Relaxed structures: amorphous B44Ge24Ca21Si11 oxide

A learned potential made each cell by melting and quenching, and DFT then relaxed it at 0 K.

A cell of the glass, with its volume free (B18Ca8Ge10O63Si4), relaxed in r2SCAN+rVV10:
103
Lattice="10.8224 0 0 0 10.8224 0 0 0 10.8224" pbc="T T T"
B 3.466 8.847 0.29
O 4.203 5.309 0.38
O 1.858 5.451 0.726
O 8.506 7.703 0.732
O 4.807 2.216 0.762
O 4.704 8.479 0.849
O 10.094 1.87 0.972
B 9.334 8.794 0.97
O 2.278 8.57 1.055
Ge 3.28 1.529 1.241
O 7.481 5.632 1.157
B 8.238 6.664 1.616
B 4.413 5.104 1.72
O 3.394 10.725 1.808
B 6.935 4.534 1.883
B 2.015 5.417 2.076
O 9.811 9.141 2.183
O 5.558 4.649 2.261
Si 5.216 8.582 2.393
O 7.621 3.57 2.472
O 3.326 5.384 2.599
Ge 2.437 9.399 2.649
O 6.151 9.883 2.566
O 2.649 2.394 2.656
Ca 9.126 1.947 2.908
O 0.907 5.416 2.868
O 8.671 6.797 2.903
O 5.974 7.232 2.9
O 3.874 8.598 3.358
O 1.187 8.528 3.595
B 6.43 10.641 3.686
O 7.459 0.642 3.793
Ge 9.612 8.426 3.799
O 1.738 10.708 3.873
Ge 1.877 1.652 4.053
Ge 7.211 6.973 4.23
O 0.281 2.278 4.276
Ge 0.432 5.776 4.5
O 7.977 8.61 4.482
Ca 6.679 3.407 4.582
Ca 4.073 6.507 4.627
B 0.923 9.562 4.635
O 10.338 9.815 4.714
O 5.485 10.602 4.745
O 7.597 5.425 4.895
O 10.202 7.114 4.911
O 8.634 2.404 5.311
O 10.488 4.527 5.396
O 4.84 4.613 5.431
O 1.869 6.294 5.399
O 2.754 2 5.504
O 5.933 7.385 5.488
Ca 8.413 0.06 5.927
Ge 10.227 2.756 5.866
O 1.613 9.292 5.869
B 5.246 10.263 6.025
Ge 1.796 7.698 6.519
B 6.552 8.065 6.528
O 10.665 1.081 6.609
B 4.706 4.115 6.651
O 5.901 9.3 6.746
O 4.263 0.108 6.754
Si 3.684 1.631 6.77
O 4.894 2.702 6.772
Ca 8.797 5.668 6.796
O 3.471 7.423 6.979
O 7.639 7.669 7.184
O 6.919 0.617 7.613
O 10.114 3.388 7.569
O 4.428 4.782 7.828
B 10.555 0.565 7.855
O 0.786 7.707 7.936
O 2.859 1.751 8.142
O 9.558 10.444 8.097
O 7.318 2.875 8.201
O 0.091 5.466 8.207
B 0.166 4.102 8.341
Ge 4.12 6.446 8.337
B 6.673 1.68 8.355
O 7.87 5.273 8.825
B 0.292 6.69 8.843
O 0.577 0.799 8.929
Ca 5.242 9.928 8.88
O 5.324 7.446 8.954
O 1.129 3.485 9.097
Si 1.696 1.975 9.229
O 5.685 1.545 9.428
Si 7.716 3.835 9.459
O 2.773 6.175 9.488
Ca 7.412 7.265 9.523
Ge 8.595 10.443 9.633
O 7.21 9.491 9.729
Ca 0.993 9.107 9.895
O 3.287 9.368 9.903
O 10.732 7.121 10.003
O 8.421 1.243 10.173
O 9.086 3.454 10.265
B 5.641 2.429 10.493
O 6.466 3.523 10.538
O 2.205 1.686 10.715
B 2.94 5.639 10.722
B 9.298 2.182 10.803
O 9.735 9.61 10.754

A cell of the glass, with its volume free (B16Ca8Ge9O60Si5), relaxed in r2SCAN+rVV10:
98
Lattice="10.9374 0 0 0 10.9374 0 0 0 10.9374" pbc="T T T"
Ge 9.061 1.997 0.057
O 4.935 0.832 0.162
O 4.609 7.328 0.319
O 6.627 6.123 0.452
O 7.477 1.528 0.558
O 0.043 8.574 0.981
Ca 8.91 9.715 1.11
O 8.998 7.395 1.224
B 4.442 0.201 1.277
O 2.058 2.824 1.265
O 4.165 9.811 1.311
B 1.591 1.664 1.413
O 9.838 2.83 1.383
O 0.216 6.136 1.453
O 1.131 0.518 1.682
B 10.413 7.369 1.724
Ge 7.628 6.496 1.808
O 4.153 0.887 2.427
O 8.124 4.985 2.495
O 7.193 9.637 2.823
O 9.057 0.604 2.883
Ge 9.789 2.266 3.053
O 6.686 7.314 3.072
O 10.349 7.63 3.134
B 4.838 1.754 3.225
Ca 2.25 3.845 3.233
B 6.416 8.63 3.453
O 6.196 1.396 3.598
Ge 7.49 0.215 3.669
O 0.406 2.46 3.769
O 4.298 2.834 3.784
Ca 1.026 0.193 3.98
O 8.535 2.965 4.091
Si 8.205 4.592 4.067
O 2.034 6.574 4.169
Ge 0.539 7.58 4.442
O 5.577 8.85 4.454
O 9.579 5.264 4.65
O 6.88 4.843 4.893
O 0.867 9.167 4.917
B 2.654 6.128 5.307
O 7.786 10.727 5.333
Ca 6.06 2.783 5.467
O 2.642 4.743 5.453
O 2.458 0.32 5.715
O 10.084 0.502 5.663
Ca 6.086 6.858 5.668
B 9.968 5.744 5.866
O 0.009 6.702 5.916
B 9.066 10.586 5.878
Ca 4.452 9.899 6.137
B 3.238 1.329 6.186
O 3.382 6.835 6.225
O 8.207 7.329 6.244
O 4.58 1.232 6.3
O 2.54 2.485 6.618
O 9.273 9.513 6.748
Si 3.095 3.959 6.839
Ca 9.817 2.391 7.043
O 4.724 4.125 6.978
O 9.54 5.108 7.04
Ca 0.797 10.094 7.031
O 7.608 2.259 7.08
B 8.732 8.284 7.072
O 5.664 8.385 7.346
O 2.661 8.874 7.258
B 3.05 7.637 7.399
O 6.768 5.448 7.715
Ge 8.393 6.132 8.03
O 2.421 4.614 8.145
B 6.955 2.003 8.228
Si 5.689 4.407 8.322
O 10.792 0.902 8.404
O 8.877 7.815 8.369
O 3.245 7.022 8.622
B 5.579 8.403 8.673
O 6.967 0.76 8.821
O 6.212 2.999 8.87
Si 3.184 5.541 9.267
O 4.794 9.398 9.308
O 0.092 9.743 9.443
B 10.574 0.132 9.454
O 4.701 5.006 9.45
O 6.195 7.43 9.461
O 9.059 3.02 9.559
O 8.784 5.394 9.596
O 0.475 7.178 9.732
B 9.564 4.311 9.752
O 10.881 4.348 10.103
Si 0.73 8.624 10.441
Ge 6.529 0.351 10.481
O 2.278 8.981 10.548
O 9.869 0.466 10.62
O 2.415 5.457 10.673
B 5.82 6.98 10.695
Ge 0.692 5.773 10.764
Ge 3.975 8.886 10.777
O 7.081 9.745 10.907

A cell of the glass, with its volume free (B18Ca9Ge9O62Si4), relaxed in r2SCAN+rVV10:
102
Lattice="11.0967 0 0 0 11.0967 0 0 0 11.0967" pbc="T T T"
O 5.739 3.065 0.093
O 3.351 1.831 0.229
O 8.503 8.423 0.241
O 7.956 5.643 0.293
O 0.715 0.44 0.5
B 4.088 0.523 0.604
B 6.168 1.916 0.729
Ca 2.74 6.805 0.66
O 5.476 0.791 0.932
O 3.478 4.693 0.952
O 7.489 2.084 1.103
O 9.105 0.385 1.156
O 0.308 3.831 1.421
Ge 10.69 10.841 1.569
O 3.353 0.043 1.761
B 8.509 1.432 1.758
Si 8.972 8.481 1.764
O 10.507 9.124 1.826
Si 7.774 5.944 1.876
Ca 1.851 1.883 1.97
O 6.385 6.737 2.002
O 9.029 6.939 2.359
B 0.343 4.597 2.537
O 1.145 5.747 2.696
O 3.91 8.964 2.715
O 8.011 9.418 2.712
O 7.831 4.594 2.793
B 3.855 10.272 2.753
O 8.969 1.952 2.934
O 0.276 0.472 3.085
O 3.815 2.263 3.455
B 2.183 5.474 3.535
O 10.79 4.127 3.638
O 2.49 4.134 3.66
Ca 5.127 7.32 3.695
Ge 8.178 3.249 3.804
B 3.723 3.564 3.927
O 4.23 11.011 3.934
O 2.874 6.488 4.166
B 4.169 1.198 4.313
B 0.22 11.046 4.347
Ge 7.579 9.466 4.392
O 4.669 4.278 4.536
O 6.786 2.591 4.602
O 1.762 9.151 4.701
O 10.277 10.263 4.723
O 6.164 8.725 4.927
O 7.623 0.012 5.037
B 10.428 4.097 4.954
O 1.288 0.269 5.175
O 9.167 3.681 5.214
Ge 1.983 7.557 5.312
O 8.79 8.624 5.441
O 0.474 6.661 5.459
B 2.076 10.271 5.47
O 4.313 1.592 5.623
O 6.024 6.208 5.66
B 9.937 9.321 5.675
Si 5.299 4.847 5.939
B 6.705 2.588 5.991
O 0.168 4.377 6.022
B 7.141 0.214 6.296
B 0.544 5.658 6.417
O 3.049 10.281 6.395
O 6.232 3.694 6.637
O 7.064 1.515 6.751
O 2.814 7.643 6.818
O 10.677 9.108 6.799
Ge 3.696 0.701 7.029
O 4.021 5.018 6.982
Ca 6.916 7.838 7.006
O 6.762 10.294 7.146
O 1.076 5.807 7.637
O 2.43 1.588 7.775
B 10.287 8.272 7.871
Ca 2.112 3.748 7.954
O 9.075 7.794 8.145
O 4.959 0.475 8.17
Ge 1.946 7.497 8.38
B 5.937 10.543 8.358
Ge 4.466 5.556 8.647
O 0.258 7.987 8.751
O 5.363 9.286 8.841
O 6 6.268 8.868
O 2.618 9.016 9.16
O 4.152 3.912 9.276
O 3.004 6.345 9.284
B 7.795 0.8 9.4
O 8.624 1.723 9.432
O 6.905 10.99 9.441
Ca 1.88 0.787 9.8
Si 4.068 9.278 9.901
O 9.996 4.451 9.969
O 1.542 3.279 10.066
Ca 9.787 6.81 10.209
Ca 7.945 3.751 10.252
O 3.856 10.768 10.537
Ge 0.436 4.434 10.755
O 0.785 6.135 10.949
Ca 6.476 7.511 10.859
Ge 3.988 3.465 10.984
O 4.363 8.138 10.974

A cell of the glass, with its volume free (B18Ca8Ge10O63Si4), relaxed in r2SCAN+rVV10:
103
Lattice="10.9028 0 0 0 10.9028 0 0 0 10.9028" pbc="T T T"
O 4.019 6.497 0.015
O 3.247 0.935 0.074
O 7.509 2.075 0.106
O 8.36 9.635 0.164
Ge 1.396 0.813 0.287
B 3.824 2.168 0.27
O 3.126 3.362 0.287
O 4.278 8.875 0.29
O 5.172 2.352 0.425
Ca 2.195 7.833 0.354
Ge 10.016 9.485 0.521
O 1.328 5.136 0.836
Ca 6.295 9.831 1.011
O 1.751 10.163 1.327
O 0.987 2.044 1.461
B 7.503 2.177 1.477
Ca 4.992 4.783 1.456
O 8.931 6.636 1.461
Ge 1.79 3.604 1.671
O 7.674 3.399 2.087
O 7.277 1.032 2.23
O 10.277 9.12 2.239
O 2.673 8.482 2.605
B 2.002 9.719 2.576
O 3.3 3.636 2.718
Ge 9.722 7.54 2.753
O 0.716 3.825 3.139
O 4.039 6.151 3.24
O 6.432 5.314 3.266
O 0.262 6.678 3.279
O 6.139 10.167 3.298
B 6.877 0.361 3.397
Si 7.686 4.277 3.456
O 3.094 1.154 3.713
O 9.094 4.987 3.731
O 1.671 10.221 3.81
Ge 10.822 5.066 3.961
Ge 3.314 7.565 3.963
O 8.551 7.834 4.015
Ge 3.293 2.811 4.247
B 2.31 0.318 4.468
Ge 5.435 6.098 4.6
O 7.27 0.745 4.691
O 7.335 3.365 4.731
O 4.902 7.867 4.781
O 4.727 2.905 5.234
O 2.197 7.571 5.284
B 8.987 8.186 5.262
O 2.007 3.286 5.351
Si 7.733 2.055 5.54
O 4.353 5.234 5.719
O 0.224 5.383 5.698
O 6.85 6.091 5.722
O 10.295 8.135 5.657
Ca 5.915 9.764 5.678
O 2.201 0.49 5.814
O 9.323 2.069 5.809
Ge 0.723 7.054 6.035
O 8.039 8.714 6.093
B 4.568 3.944 6.237
O 10.287 0.04 6.48
B 2.284 3.216 6.677
B 3.015 0.212 6.882
B 9.778 1.257 6.869
O 4.113 10.367 6.879
O 6.958 1.875 6.976
O 5.832 3.962 7.146
Si 6.933 5.328 7.139
O 3.488 3.601 7.211
B 8.137 9.307 7.371
B 10.502 9.912 7.362
O 1.318 2.691 7.51
O 8.303 4.681 7.532
O 1.071 7.186 7.736
O 0.856 9.555 7.679
B 6.306 2.733 7.81
O 7.049 9.877 7.841
O 9.388 9.378 8.011
O 2.66 0.805 8.128
O 9.619 1.657 8.132
Ca 10.24 3.889 8.161
B 1.473 8.441 8.246
O 6.173 6.257 8.272
B 1.694 1.736 8.47
O 5.979 2.583 9.082
O 2.416 8.598 9.165
Ca 3.978 4.743 9.294
O 1.719 4.866 9.329
Ca 4.198 10.222 9.256
Ca 8.237 0.321 9.403
O 8.32 6.715 9.607
O 1.147 1.835 9.674
Si 6.754 6.323 9.82
O 6.012 0.391 10.164
O 10.444 5.155 10.184
B 6.152 1.768 10.4
B 0.964 5.024 10.38
O 6.121 7.663 10.54
O 6.293 5.019 10.576
Ge 9.6 6.588 10.734
O 10.74 7.953 10.706
O 10.772 10.865 10.69
B 4.764 7.648 10.89

A cell of the glass, with its volume free (B16Ca8Ge9O60Si5), relaxed in r2SCAN+rVV10:
98
Lattice="10.7873 0 0 0 10.7873 0 0 0 10.7873" pbc="T T T"
O 6.037 1.589 0.055
O 7.706 3.128 0.282
O 5.242 9.452 0.337
B 9.212 10.245 0.735
Si 6.703 4.4 0.763
O 5.137 4.435 1.029
Si 8.306 7.743 0.972
O 1.943 10.567 0.997
Ca 9.61 4.405 1.148
O 1.183 4.932 1.134
O 8.273 9.362 1.202
O 6.738 7.348 1.3
O 9.573 0.591 1.366
O 3.078 6.369 1.508
O 4.433 0.235 1.747
B 4.895 9.731 1.652
B 1.833 6.014 1.758
O 9.251 7.086 2.125
O 7.525 4.714 2.209
B 1.76 10.221 2.287
O 3.091 2.502 2.405
O 1.003 9.109 2.523
O 7.199 1.509 2.65
O 4.924 8.871 2.714
Ge 8.954 1.449 2.779
O 9.897 2.889 2.787
O 1.05 6.482 2.832
Si 3.599 1.126 2.927
Ca 3.921 4.464 2.858
Ge 6.133 7.629 2.965
O 2.349 0.09 3.324
Si 0.992 7.909 3.58
O 5.694 6.11 3.671
Ge 8.907 7.321 3.839
O 7.453 8.303 3.937
O 5.696 3.501 3.951
Ge 7.021 4.778 4.03
O 4.669 1.067 4.134
Ge 6.249 1.828 4.103
O 9.157 0.366 4.183
O 8.716 5.702 4.399
O 10.376 8.058 4.451
Ca 10.318 3.814 4.781
O 2.088 8.046 4.774
O 8.064 3.329 4.89
B 8.188 0.122 5.193
O 7.021 0.857 5.373
O 1.872 3.411 5.446
O 2.296 5.769 5.374
B 1.955 7.029 5.724
O 0.156 1.839 5.88
O 6.778 4.924 5.924
Ca 10.778 10.325 5.872
B 7.736 3.929 6.137
O 8.546 9.996 6.092
B 1.326 2.387 6.239
B 2.076 4.622 6.243
O 4.26 0.295 6.673
O 0.648 4.757 6.903
O 1.328 7.381 6.908
O 4.535 8.684 6.929
B 3.772 9.819 6.89
O 3.129 4.541 7.217
O 8.362 3.744 7.293
O 2.437 9.768 7.297
O 1.861 2.074 7.486
B 4.823 0.879 7.768
Ge 0.541 6.162 7.948
O 10.184 0.057 7.994
O 4.706 2.223 8.045
B 4.361 7.834 8.043
Ge 3.169 3.071 8.147
Ca 7.062 5.768 8.056
O 9.676 6.653 8.202
Ca 7.818 10.206 8.191
Ca 9.836 2.401 8.322
O 5.12 6.824 8.402
B 2.25 8.96 8.421
O 5.486 0.032 8.662
O 7.854 8.031 8.692
O 3.276 8.188 8.889
B 8.91 7.376 9.145
O 1.107 9.085 9.148
Si 0.132 10.384 9.318
O 1.495 6.009 9.4
O 8.05 1.363 9.465
O 2.831 3.518 9.825
O 0.991 0.84 9.935
O 10.619 3.758 9.937
O 3.315 0.685 10.031
Ge 1.382 4.437 10.218
O 6.94 5.411 10.301
O 9.783 9.874 10.341
Ge 4.995 0.301 10.395
B 7.302 1.976 10.383
O 9.144 7.161 10.494
B 2.116 0.488 10.647
Ca 4.784 6.458 10.668

A cell of the glass, with its volume free (B18Ca8Ge9O61Si4), relaxed in r2SCAN+rVV10:
100
Lattice="10.9647 0 0 0 10.9647 0 0 0 10.9647" pbc="T T T"
O 4.63 6.83 0.131
O 9.092 1.165 0.169
O 10.415 3.621 0.499
Ca 8.188 4.936 0.547
O 6.537 1.521 0.647
B 5.082 5.624 0.648
Si 7.749 0.436 0.711
O 0.588 7.866 0.781
B 3.55 2.688 0.88
B 0.341 9.161 0.902
O 2.64 3.663 0.974
Si 9.786 2.315 1.116
O 4.201 2.064 1.924
O 4.618 5.309 1.936
O 8.525 2.987 1.971
O 1.402 5.343 2.037
O 2.215 0.213 2.234
O 10.77 1.496 2.152
B 2.082 4.178 2.166
O 0.12 9.689 2.25
O 7.941 0.016 2.265
O 6.963 6.094 2.531
O 9.686 6.139 2.483
Si 0.643 0.212 2.671
Ca 0.801 7.314 2.945
Ge 3.678 0.797 2.967
Si 5.791 5.049 3.007
O 6.455 3.598 3.098
O 4.997 10.607 3.101
B 7.799 3.053 3.22
O 2.015 3.436 3.3
Ca 10.8 4.302 3.418
B 7.733 0.525 3.505
Ge 8.371 6.66 3.46
O 8.309 8.388 3.569
O 7.726 1.794 3.912
B 4.936 9.563 4.029
O 8.629 3.97 4.1
O 0.59 0.332 4.316
O 6.005 8.79 4.308
O 2.881 6.136 4.445
O 5.116 5.376 4.465
B 7.445 9.005 4.497
O 7.6 10.567 4.545
O 3.363 1.327 4.64
O 3.683 9.392 4.621
O 0.44 5.985 4.765
B 4.163 6.284 4.902
O 8.029 5.993 5.126
Ca 3.198 3.763 5.182
B 8.036 4.627 5.154
Ge 1.855 0.801 5.424
B 1.628 6.29 5.394
O 1.623 7.751 5.803
O 4.474 7.142 5.915
O 7.861 8.79 5.886
O 7.41 3.868 6.118
Ge 3.221 8.435 6.062
O 1.513 2.383 6.179
B 7.727 2.544 6.252
O 6.742 1.551 6.399
Ge 7.424 10.495 6.446
O 9.027 2.197 6.458
O 2.037 5.381 6.493
O 1.953 10.411 6.504
B 9.625 1.1 7.038
O 4.546 3.445 7.003
Ca 10.248 8.44 7.019
O 9.048 10.838 7.097
B 0.565 2.463 7.2
Ge 5.249 1.933 7.397
O 6.116 10.156 7.449
O 10.897 1.26 7.477
Ca 6.481 7.735 7.455
O 3.84 0.932 7.602
O 3.658 8.911 7.703
O 0.249 3.585 7.832
Ge 1.044 5.178 7.925
O 10.686 6.332 7.949
Ge 2.934 10.472 8.041
O 8.594 7.328 8.179
O 0.455 9.232 8.649
O 5.131 6.518 8.768
B 9.456 6.484 8.769
O 6.087 2.106 8.939
Ca 4.26 4.513 9.102
O 2.06 5.161 9.302
O 2.089 10.764 9.507
B 0.896 9.972 9.635
B 5.178 7.242 9.881
O 5.92 8.431 9.867
O 9.414 5.86 9.953
O 5.021 10.607 10.152
B 6.084 9.712 10.268
Ge 5.37 1.361 10.351
O 3.947 2.369 10.55
O 7.307 10.118 10.775
O 5.903 4.798 10.943
O 0.355 10.132 10.912
Ca 0.544 5.664 10.955
